Relaxed structures from a DFT study of HfCp(NMe2)3 adsorbed on AlN(0001), with NH2 on three in four of the top Al atoms and NH3 on the rest

They can include metastable forms and reference structures, such as a clean host or a free molecule. Learned potentials proposed many of the starting structures, and made any amorphous part.

A slab (Al48C11H59HfN63), relaxed in r2SCAN+rVV10 with the first 57 atoms held:
182
Lattice="10.7517 0 0 -5.3759 9.3113 0 0 0 36" pbc="T T F"
H 1.787 0.009 5
H -0.886 1.552 5
H 1.786 3.095 5
H 7.163 3.113 5
H 4.49 4.656 5
H 1.787 6.216 5
H 7.163 6.199 5
H -0.885 7.759 5
H 1.787 9.303 5
N 7.169 0.002 6.022
N 4.48 1.552 6.023
N 9.854 1.552 6.022
N 1.793 3.106 6.022
N 7.169 3.103 6.022
N -0.896 4.656 6.023
N 4.478 4.656 6.022
N -3.583 6.209 6.023
N 1.793 6.206 6.022
N -0.897 7.76 6.023
N 4.48 7.759 6.023
N -3.583 9.31 6.023
Al 3.621 0.063 6.587
Al 0.896 1.552 6.617
Al 6.199 1.552 6.587
Al 3.62 3.041 6.587
Al -1.755 3.167 6.587
Al 0.823 4.656 6.587
Al 6.272 4.656 6.617
Al -1.755 6.144 6.587
Al 3.62 6.271 6.587
Al 0.896 7.76 6.617
Al 6.199 7.759 6.587
Al 3.621 9.248 6.587
N 3.584 0 8.482
N 8.96 0 8.482
N 0.896 1.552 8.482
N 6.272 1.552 8.482
N -1.792 3.104 8.482
N 3.584 3.104 8.482
N 0.896 4.656 8.482
N 6.272 4.656 8.482
N -1.792 6.207 8.482
N 3.584 6.207 8.482
N -4.48 7.759 8.482
N 0.896 7.759 8.482
Al 1.792 0 9.07
Al 7.168 0 9.07
Al -0.896 1.552 9.07
Al 4.48 1.552 9.07
Al 1.792 3.104 9.07
Al 7.168 3.104 9.07
Al -0.896 4.656 9.07
Al 4.48 4.656 9.07
Al -3.584 6.207 9.07
Al 1.792 6.207 9.07
Al -0.896 7.759 9.07
Al 4.48 7.759 9.07
N 1.79 0.007 10.945
N 7.162 6.203 10.946
N -0.889 7.756 10.946
N -0.892 1.549 10.952
N 4.481 1.554 10.958
N 1.786 3.103 10.951
N 7.169 3.108 10.951
N -0.894 4.654 10.957
N 4.483 4.652 10.951
N 1.794 6.212 10.951
N 4.478 7.758 10.958
N 1.788 9.309 10.951
Al -1.794 9.304 11.549
Al 8.954 0.002 11.567
Al 0.896 1.554 11.583
Al 6.279 1.555 11.566
Al 3.575 3.107 11.565
Al 8.96 3.097 11.567
Al 0.903 4.661 11.568
Al 6.271 4.654 11.581
Al -1.798 6.21 11.553
Al 3.585 6.199 11.568
Al -4.474 7.763 11.554
Al 0.899 7.759 11.583
N 3.564 3.099 13.449
N -1.805 6.209 13.428
N -4.471 7.768 13.43
N -1.792 9.298 13.422
N 0.897 1.555 13.463
N 6.277 1.563 13.451
N -1.784 3.096 13.451
N 0.902 4.674 13.453
N 6.27 4.654 13.459
N 3.596 6.193 13.454
N 0.899 7.758 13.463
N 3.572 9.306 13.451
Al 4.474 1.542 13.96
Al -0.898 4.663 13.974
Al 4.488 7.757 13.974
Al 1.802 0.004 14.064
Al 7.156 0.005 14.093
Al 9.856 1.536 14.083
Al 1.77 3.113 14.09
Al 7.178 3.115 14.088
Al 4.486 4.631 14.082
Al 1.809 6.223 14.091
Al 7.158 6.212 14.063
Al -0.898 7.75 14.055
N 7.013 0.04 15.94
N 1.869 0.1 15.93
N 9.904 1.396 15.925
N 4.436 1.467 15.888
N 1.594 3.149 15.934
N 7.312 3.218 15.935
N 4.54 4.437 15.922
N -0.938 4.756 15.905
N 7.038 6.229 15.924
N 1.943 6.353 15.936
N -0.861 7.652 15.914
N 4.574 7.739 15.907
H 0.998 0.55 16.212
H 5.229 0.893 16.201
H 3.538 1.031 16.178
H 4.526 2.425 16.241
H -1.835 4.359 16.216
H 7.077 5.264 16.25
H -0.881 5.76 16.177
H 5.41 7.178 16.179
H -0.028 8.152 16.224
H 4.68 8.707 16.231
H -0.162 4.218 16.299
H 3.704 7.338 16.272
H -0.311 2.098 16.42
H 7.969 2.597 16.384
H 3.68 4.21 16.402
H 2.573 5.724 16.413
H -2.931 6.673 16.39
H -1.62 8.136 16.38
H -3.535 8.515 16.403
H 1.966 8.539 16.448
H 7.212 0.881 16.459
H 9.105 1.108 16.469
H 1.916 2.359 16.478
H 6.459 3.279 16.475
H 1.794 3.993 16.453
H 5.073 5.08 16.493
H 1.113 6.456 16.505
H 4.255 3.076 18.245
H -1.724 6.461 18.231
H 0.808 1.481 18.319
H -1.47 2.895 18.39
H 0.37 7.457 18.365
H 2.95 1.985 18.733
H 4.21 5.418 18.89
C 3.597 2.792 19.078
H -2.132 5.002 19.148
C 0.305 1.829 19.208
C -0.901 2.562 19.246
C -1.565 5.932 19.18
C 0.572 6.95 19.318
N -0.155 5.692 19.41
H 1.652 6.796 19.384
N 2.839 3.931 19.556
C 3.761 5.028 19.818
H 4.254 2.387 19.866
H -2 6.564 19.972
H 0.285 7.645 20.124
Hf 0.885 4.113 20.201
H 3.266 5.852 20.333
C 0.737 1.629 20.542
H 4.591 4.697 20.461
C -1.219 2.814 20.602
H 1.637 1.114 20.846
H 8.679 3.368 20.965
C -0.208 2.232 21.405
N 1.273 4.962 22.019
H -0.365 6.268 22.058
H 2.944 3.735 22.359
H -0.16 2.259 22.483
C 0.384 5.851 22.734
C 2.276 4.407 22.904
H 0.936 6.686 23.189
H 2.893 5.198 23.356
H -0.146 5.335 23.552
H 1.828 3.837 23.735

A slab (Al48C11H59HfN63), relaxed in r2SCAN+rVV10 with the first 57 atoms held:
182
Lattice="10.7517 0 0 -5.3759 9.3113 0 0 0 36" pbc="T T F"
H 1.787 0.009 5
H -0.886 1.552 5
H 1.786 3.095 5
H 7.163 3.113 5
H 4.49 4.656 5
H 1.787 6.216 5
H 7.163 6.199 5
H -0.885 7.759 5
H 1.787 9.303 5
N 7.169 0.002 6.022
N 4.48 1.552 6.023
N 9.854 1.552 6.022
N 1.793 3.106 6.022
N 7.169 3.103 6.022
N -0.896 4.656 6.023
N 4.478 4.656 6.022
N -3.583 6.209 6.023
N 1.793 6.206 6.022
N -0.897 7.76 6.023
N 4.48 7.759 6.023
N -3.583 9.31 6.023
Al 3.621 0.063 6.587
Al 0.896 1.552 6.617
Al 6.199 1.552 6.587
Al 3.62 3.041 6.587
Al -1.755 3.167 6.587
Al 0.823 4.656 6.587
Al 6.272 4.656 6.617
Al -1.755 6.144 6.587
Al 3.62 6.271 6.587
Al 0.896 7.76 6.617
Al 6.199 7.759 6.587
Al 3.621 9.248 6.587
N 3.584 0 8.482
N 8.96 0 8.482
N 0.896 1.552 8.482
N 6.272 1.552 8.482
N -1.792 3.104 8.482
N 3.584 3.104 8.482
N 0.896 4.656 8.482
N 6.272 4.656 8.482
N -1.792 6.207 8.482
N 3.584 6.207 8.482
N -4.48 7.759 8.482
N 0.896 7.759 8.482
Al 1.792 0 9.07
Al 7.168 0 9.07
Al -0.896 1.552 9.07
Al 4.48 1.552 9.07
Al 1.792 3.104 9.07
Al 7.168 3.104 9.07
Al -0.896 4.656 9.07
Al 4.48 4.656 9.07
Al -3.584 6.207 9.07
Al 1.792 6.207 9.07
Al -0.896 7.759 9.07
Al 4.48 7.759 9.07
N 1.789 0.006 10.947
N 1.787 3.1 10.947
N 4.486 4.654 10.947
N 1.791 6.213 10.947
N 7.164 6.202 10.947
N -0.89 7.759 10.947
N 7.166 0 10.954
N -0.894 1.551 10.954
N 4.483 1.552 10.956
N 7.168 3.106 10.955
N -0.897 4.653 10.956
N 4.479 7.761 10.957
Al 8.956 0.004 11.572
Al 0.894 1.552 11.583
Al 6.277 1.554 11.573
Al 3.579 3.107 11.556
Al 8.959 3.098 11.573
Al 0.902 4.659 11.557
Al 6.272 4.653 11.584
Al -1.795 6.212 11.554
Al 3.583 6.201 11.558
Al -4.474 7.759 11.556
Al 0.898 7.761 11.582
Al -1.795 9.307 11.556
N 3.573 3.106 13.433
N 0.903 4.665 13.434
N -1.795 6.213 13.429
N 3.586 6.197 13.435
N -4.472 7.758 13.432
N -1.796 9.307 13.432
N 0.893 1.553 13.463
N 6.272 1.559 13.463
N -1.786 3.1 13.464
N 6.272 4.651 13.465
N 0.899 7.762 13.461
N 3.579 9.308 13.462
Al 4.468 1.551 13.978
Al -0.891 4.667 13.976
Al 4.489 7.749 13.975
Al 7.158 0.002 14.093
Al 9.86 1.542 14.096
Al 1.783 3.109 14.063
Al 7.174 3.112 14.1
Al 4.48 4.646 14.068
Al -3.582 6.209 14.07
Al 1.798 6.216 14.069
Al -0.899 7.758 14.064
Al -3.581 9.309 14.07
N 1.814 0.045 15.934
N 7.036 0.037 15.939
N 9.888 1.405 15.944
N 4.373 1.568 15.913
N 1.682 3.143 15.923
N 7.28 3.196 15.949
N 4.513 4.522 15.922
N -0.83 4.742 15.913
N 7.113 6.205 15.93
N 1.883 6.29 15.929
N -0.866 7.698 15.922
N 4.521 7.65 15.911
H 0.914 0.445 16.212
H 3.488 1.109 16.198
H 4.399 2.556 16.228
H 0.018 4.232 16.217
H 7.198 5.231 16.228
H -0.79 5.743 16.189
H 5.363 7.11 16.19
H 3.651 7.171 16.209
H -0.065 8.26 16.215
H 5.154 1.047 16.312
H 1.616 2.205 16.302
H -1.674 4.318 16.304
H 5.348 4.939 16.317
H 1.086 6.769 16.335
H 4.577 8.587 16.312
H 7.145 0.926 16.407
H 9.057 1.05 16.395
H 7.998 2.643 16.395
H 2.506 3.522 16.378
H 3.761 4.983 16.42
H 1.865 5.379 16.374
H -2.856 6.66 16.385
H -1.649 8.15 16.381
H -3.564 8.443 16.374
H -0.429 2.091 16.547
H 6.462 3.22 16.544
H 2.033 8.613 16.524
H 1.879 1.211 18.242
H 0.047 9.218 18.185
H 3.494 6.291 18.328
H 5.737 5.447 18.351
H 1.237 3.792 18.511
H 3.714 0.03 18.616
C 4.726 0.089 19.015
H 7.035 1.477 19.088
C 1.731 1.735 19.177
C 1.383 3.096 19.323
C 5.565 4.999 19.341
C 3.369 5.894 19.346
H 6.179 4.097 19.399
H 2.306 5.703 19.498
N 4.985 1.367 19.646
N 4.159 4.702 19.559
H -0.512 8.565 19.722
C 6.398 1.44 19.988
H 3.666 6.7 20.038
H 5.948 5.713 20.088
Hf 3.724 2.855 20.323
C 1.857 1.174 20.473
H 6.712 0.556 20.565
H 6.616 2.32 20.597
H 2.127 0.153 20.697
C 1.3 3.382 20.706
H 1.069 4.34 21.148
C 1.587 2.19 21.419
N 4.559 3.13 22.167
H 4.6 5.222 22.196
H 4.633 1.057 22.5
H 1.608 2.083 22.493
C 4.724 4.378 22.877
C 4.744 1.997 23.049
H 5.723 4.449 23.334
H 5.747 1.999 23.501
H 3.992 4.489 23.694
H 4.018 1.99 23.878

A slab (Al48C11H59HfN63), relaxed in r2SCAN+rVV10 with the first 57 atoms held:
182
Lattice="10.7517 0 0 -5.3759 9.3113 0 0 0 36" pbc="T T F"
H 1.787 0.009 5
H -0.886 1.552 5
H 1.786 3.095 5
H 7.163 3.113 5
H 4.49 4.656 5
H 1.787 6.216 5
H 7.163 6.199 5
H -0.885 7.759 5
H 1.787 9.303 5
N 7.169 0.002 6.022
N 4.48 1.552 6.023
N 9.854 1.552 6.022
N 1.793 3.106 6.022
N 7.169 3.103 6.022
N -0.896 4.656 6.023
N 4.478 4.656 6.022
N -3.583 6.209 6.023
N 1.793 6.206 6.022
N -0.897 7.76 6.023
N 4.48 7.759 6.023
N -3.583 9.31 6.023
Al 3.621 0.063 6.587
Al 0.896 1.552 6.617
Al 6.199 1.552 6.587
Al 3.62 3.041 6.587
Al -1.755 3.167 6.587
Al 0.823 4.656 6.587
Al 6.272 4.656 6.617
Al -1.755 6.144 6.587
Al 3.62 6.271 6.587
Al 0.896 7.76 6.617
Al 6.199 7.759 6.587
Al 3.621 9.248 6.587
N 3.584 0 8.482
N 8.96 0 8.482
N 0.896 1.552 8.482
N 6.272 1.552 8.482
N -1.792 3.104 8.482
N 3.584 3.104 8.482
N 0.896 4.656 8.482
N 6.272 4.656 8.482
N -1.792 6.207 8.482
N 3.584 6.207 8.482
N -4.48 7.759 8.482
N 0.896 7.759 8.482
Al 1.792 0 9.07
Al 7.168 0 9.07
Al -0.896 1.552 9.07
Al 4.48 1.552 9.07
Al 1.792 3.104 9.07
Al 7.168 3.104 9.07
Al -0.896 4.656 9.07
Al 4.48 4.656 9.07
Al -3.584 6.207 9.07
Al 1.792 6.207 9.07
Al -0.896 7.759 9.07
Al 4.48 7.759 9.07
N 1.791 0.007 10.945
N 1.794 6.213 10.95
N 7.163 6.203 10.946
N -0.888 7.757 10.946
N -0.893 1.549 10.952
N 4.481 1.553 10.957
N 1.787 3.103 10.951
N 7.169 3.108 10.952
N -0.895 4.654 10.958
N 4.484 4.651 10.95
N 4.478 7.759 10.958
N 1.788 9.309 10.952
Al 8.953 0.003 11.568
Al 0.895 1.553 11.582
Al 6.279 1.555 11.568
Al 3.577 3.107 11.564
Al 8.96 3.097 11.568
Al 0.903 4.662 11.565
Al 6.271 4.654 11.583
Al -1.796 6.212 11.553
Al 3.585 6.198 11.565
Al -4.473 7.763 11.552
Al 0.899 7.759 11.585
Al -1.792 9.304 11.552
N 3.566 3.099 13.448
N 0.903 4.676 13.448
N -1.802 6.213 13.428
N 3.597 6.19 13.448
N -4.47 7.768 13.427
N -1.789 9.298 13.427
N 0.895 1.553 13.46
N 6.276 1.563 13.453
N -1.782 3.096 13.453
N 6.271 4.654 13.463
N 0.899 7.758 13.464
N 3.573 9.307 13.454
Al 4.474 1.544 13.968
Al -0.897 4.665 13.968
Al 4.487 7.753 13.966
Al 1.802 0.005 14.063
Al 7.155 0.004 14.093
Al 9.859 1.538 14.091
Al 1.77 3.112 14.076
Al 7.18 3.112 14.091
Al 4.484 4.631 14.085
Al 1.814 6.222 14.09
Al 7.161 6.216 14.058
Al -0.895 7.751 14.065
N 1.876 0.099 15.925
N 7.004 0.064 15.938
N 9.892 1.385 15.937
N 4.415 1.493 15.901
N 1.585 3.164 15.916
N 7.296 3.222 15.936
N 4.547 4.454 15.931
N -0.92 4.745 15.9
N 7.066 6.222 15.923
N 1.926 6.373 15.929
N -0.855 7.654 15.929
N 4.575 7.744 15.892
H 1.023 0.56 16.238
H 5.21 0.93 16.228
H 3.517 1.044 16.178
H 4.493 2.46 16.238
H -0.13 4.192 16.25
H -1.807 4.346 16.228
H 7.126 5.24 16.196
H -0.853 5.745 16.18
H 5.41 7.198 16.183
H -0.036 8.179 16.238
H 4.676 8.719 16.2
H 3.715 7.346 16.278
H 7.179 0.932 16.424
H 9.056 1.11 16.432
H 7.96 2.653 16.438
H 1.837 4.018 16.396
H 3.69 4.301 16.444
H -2.884 6.648 16.375
H -1.625 8.12 16.394
H -3.523 8.515 16.399
H -0.348 2.079 16.468
H 1.895 2.381 16.475
H 6.443 3.319 16.471
H 5.107 5.114 16.457
H 2.523 5.785 16.494
H 1.089 6.568 16.46
H 1.98 8.592 16.474
H 5.364 9.019 18.197
H 0.541 5.381 18.317
H 6.517 5.384 18.268
H 1.286 3.192 18.515
H 4.951 3.225 18.491
H 6.3 7.599 18.674
H 2.993 9.118 18.677
C 5.557 8.318 19.02
H 1.368 6.724 19.1
C 6.164 4.949 19.193
C 1.104 5.67 19.216
C 5.343 3.807 19.313
H 2.771 2.787 19.389
C 1.9 3.442 19.392
N 2.286 4.84 19.39
N 4.336 7.665 19.454
C 3.304 8.675 19.637
H -4.748 8.914 19.833
H 0.412 5.586 20.069
H 2.419 8.261 20.125
Hf 3.957 5.768 20.163
H 9.042 0.189 20.27
H 1.291 3.188 20.277
C 6.422 5.439 20.497
C 5.087 3.592 20.688
H 7.008 6.313 20.742
H 4.476 2.806 21.11
C 5.76 4.599 21.422
H 1.698 4.789 22.046
N 3.137 6.311 21.955
H 4.491 7.891 22.239
H 5.753 4.714 22.495
C 2.172 5.528 22.694
C 3.762 7.304 22.804
H 1.38 6.165 23.117
H 3.019 8.001 23.218
H 2.634 4.992 23.54
H 4.286 6.848 23.66

A slab (Al48C11H59HfN63), relaxed in r2SCAN+rVV10 with the first 57 atoms held:
182
Lattice="10.7517 0 0 -5.3759 9.3113 0 0 0 36" pbc="T T F"
H 1.787 0.009 5
H -0.886 1.552 5
H 1.786 3.095 5
H 7.163 3.113 5
H 4.49 4.656 5
H 1.787 6.216 5
H 7.163 6.199 5
H -0.885 7.759 5
H 1.787 9.303 5
N 7.169 0.002 6.022
N 4.48 1.552 6.023
N 9.854 1.552 6.022
N 1.793 3.106 6.022
N 7.169 3.103 6.022
N -0.896 4.656 6.023
N 4.478 4.656 6.022
N -3.583 6.209 6.023
N 1.793 6.206 6.022
N -0.897 7.76 6.023
N 4.48 7.759 6.023
N -3.583 9.31 6.023
Al 3.621 0.063 6.587
Al 0.896 1.552 6.617
Al 6.199 1.552 6.587
Al 3.62 3.041 6.587
Al -1.755 3.167 6.587
Al 0.823 4.656 6.587
Al 6.272 4.656 6.617
Al -1.755 6.144 6.587
Al 3.62 6.271 6.587
Al 0.896 7.76 6.617
Al 6.199 7.759 6.587
Al 3.621 9.248 6.587
N 3.584 0 8.482
N 8.96 0 8.482
N 0.896 1.552 8.482
N 6.272 1.552 8.482
N -1.792 3.104 8.482
N 3.584 3.104 8.482
N 0.896 4.656 8.482
N 6.272 4.656 8.482
N -1.792 6.207 8.482
N 3.584 6.207 8.482
N -4.48 7.759 8.482
N 0.896 7.759 8.482
Al 1.792 0 9.07
Al 7.168 0 9.07
Al -0.896 1.552 9.07
Al 4.48 1.552 9.07
Al 1.792 3.104 9.07
Al 7.168 3.104 9.07
Al -0.896 4.656 9.07
Al 4.48 4.656 9.07
Al -3.584 6.207 9.07
Al 1.792 6.207 9.07
Al -0.896 7.759 9.07
Al 4.48 7.759 9.07
N 1.79 0.008 10.946
N 7.162 6.202 10.946
N -0.891 7.757 10.946
N 7.162 -0.001 10.952
N -0.894 1.55 10.952
N 4.48 1.555 10.957
N 1.786 3.104 10.951
N 7.168 3.109 10.953
N -0.895 4.655 10.959
N 4.483 4.652 10.95
N 1.792 6.213 10.951
N 4.477 7.76 10.957
Al -4.474 7.762 11.55
Al 8.952 0.005 11.566
Al 0.894 1.555 11.582
Al 6.277 1.557 11.568
Al 3.574 3.108 11.566
Al 8.959 3.098 11.568
Al 0.901 4.661 11.568
Al 6.27 4.655 11.584
Al -1.798 6.212 11.556
Al 3.584 6.199 11.563
Al 0.896 7.76 11.582
Al -1.792 9.305 11.552
N -1.806 6.213 13.433
N 3.597 6.195 13.446
N -4.471 7.767 13.423
N -1.79 9.301 13.427
N 8.945 0 13.451
N 0.893 1.556 13.461
N 6.273 1.565 13.453
N -1.784 3.098 13.453
N 3.562 3.101 13.451
N 0.901 4.674 13.453
N 6.268 4.656 13.464
N 0.895 7.759 13.461
Al 4.472 1.548 13.971
Al -0.899 4.666 13.975
Al 4.488 7.76 13.96
Al 1.798 0.005 14.053
Al 7.151 0.004 14.089
Al 9.855 1.54 14.091
Al 1.767 3.112 14.091
Al 7.179 3.113 14.089
Al 4.479 4.634 14.085
Al 1.811 6.224 14.081
Al 7.156 6.215 14.066
Al -0.898 7.752 14.066
N 1.861 0.088 15.911
N 6.994 0.073 15.935
N 9.892 1.399 15.938
N 4.405 1.48 15.902
N 1.584 3.169 15.934
N 7.27 3.231 15.933
N 4.53 4.464 15.929
N -0.933 4.751 15.909
N 7.039 6.233 15.933
N 1.931 6.377 15.919
N -0.858 7.652 15.93
N 4.57 7.761 15.888
H 1.016 0.565 16.223
H 5.197 0.908 16.221
H 3.508 1.025 16.171
H -1.827 4.359 16.226
H 7.08 5.258 16.229
H -0.865 5.753 16.186
H 5.402 7.209 16.176
H 3.698 7.353 16.239
H -0.044 8.177 16.247
H 4.663 8.736 16.204
H 4.478 2.428 16.282
H -0.153 4.197 16.277
H 7.184 0.953 16.393
H 9.057 1.155 16.448
H -0.328 2.095 16.445
H 6.396 3.369 16.426
H 1.794 4.041 16.402
H 3.679 4.247 16.429
H -2.922 6.659 16.403
H -1.634 8.11 16.393
H -3.561 8.499 16.375
H 1.921 2.416 16.519
H 7.908 2.679 16.485
H 5.042 5.152 16.464
H 2.522 5.761 16.457
H 1.093 6.564 16.453
H 1.987 8.616 16.48
H 3.021 0.192 18.228
H 2.947 7.209 18.233
H 1.035 1.457 18.374
H 5.968 2.291 18.439
H 6.037 4.97 18.393
H 0.914 5.919 18.58
H 4.5 6.607 18.83
H 4.487 0.662 19.099
C 3.446 6.728 19.085
C 3.4 0.628 19.161
C 1.383 1.854 19.337
C 5.909 2.942 19.299
C 5.934 4.353 19.273
N 2.836 1.945 19.388
N 2.821 5.46 19.409
H 0.913 2.829 19.482
C 1.385 5.668 19.542
H 0.887 4.786 19.946
H 3.377 7.438 19.927
H -2.247 9.245 19.974
H 0.998 1.184 20.122
Hf 3.617 3.693 20.136
H 1.171 6.5 20.231
C 5.774 2.529 20.647
C 5.81 4.817 20.606
H 5.782 5.85 20.918
H 5.705 1.51 20.998
C 5.719 3.689 21.457
N 2.6 3.684 21.908
H 2.442 1.599 22.067
H 2.67 5.771 22.133
H 5.607 3.71 22.53
C 2.328 2.494 22.683
C 2.459 4.874 22.721
H 1.303 2.502 23.083
H 1.437 4.966 23.119
H 3.007 2.399 23.547
H 3.141 4.87 23.587
